Relaxed crystal structures

Sc3InS6 (C2), relaxed in r2SCAN:
{"group": "C2", "cell": {"a": 7.458, "b": 22.331, "c": 6.419, "beta": 125.22}, "sites": [["In", "2a", 0, 0.0833, 0], ["Sc", "2a", 0, 0.9172, 0], ["Sc", "2a", 0, 0.2555, 0], ["Sc", "2a", 0, 0.7504, 0], ["In", "2b", 0, 0.5012, 0.5], ["Sc", "2b", 0, 0.0031, 0.5], ["Sc", "2b", 0, 0.6716, 0.5], ["Sc", "2b", 0, 0.8353, 0.5], ["S", "4c", 0.2421, -0.0002, -0.0045], ["S", "4c", 0.2485, 0.1741, 0.0126], ["S", "4c", 0.2647, 0.3328, 0.0116], ["S", "4c", 0.2504, 0.0842, 0.4903], ["S", "4c", 0.2603, 0.2529, 0.5], ["S", "4c", 0.2675, 0.421, 0.5133]]}

Sc2SnI2 (R-3m), relaxed in r2SCAN:
{"group": "R-3m", "cell": {"a": 4.155, "c": 32.054}, "sites": [["Sc", "6c", 0, 0, 0.3839], ["Sn", "3a", 0, 0, 0], ["I", "6c", 0, 0, 0.2255]]}

Sc2OSe2 (P21/c), relaxed in r2SCAN:
{"group": "P2_1/c", "cell": {"a": 8.548, "b": 6.552, "c": 6.829, "beta": 93.4}, "sites": [["Sc", "4e", 0.0668, 0.1366, 0.1837], ["Sc", "4e", 0.316, 0.9823, 0.8273], ["O", "4e", 0.0957, 0.1037, 0.8718], ["Se", "4e", 0.1827, 0.6363, -0.0268], ["Se", "4e", 0.3917, 0.1636, 0.1631]]}

ScInS3 (Fddd), relaxed in r2SCAN:
{"group": "Fddd", "origin": 1, "cell": {"a": 10.457, "b": 7.493, "c": 22.641}, "sites": [["In", "16g", 0, 0, 0.081], ["Sc", "16g", 0, 0, 0.2534], ["S", "16f", 0, 0.2507, 0], ["S", "32h", 0.0048, 0.2405, 0.1707]]}
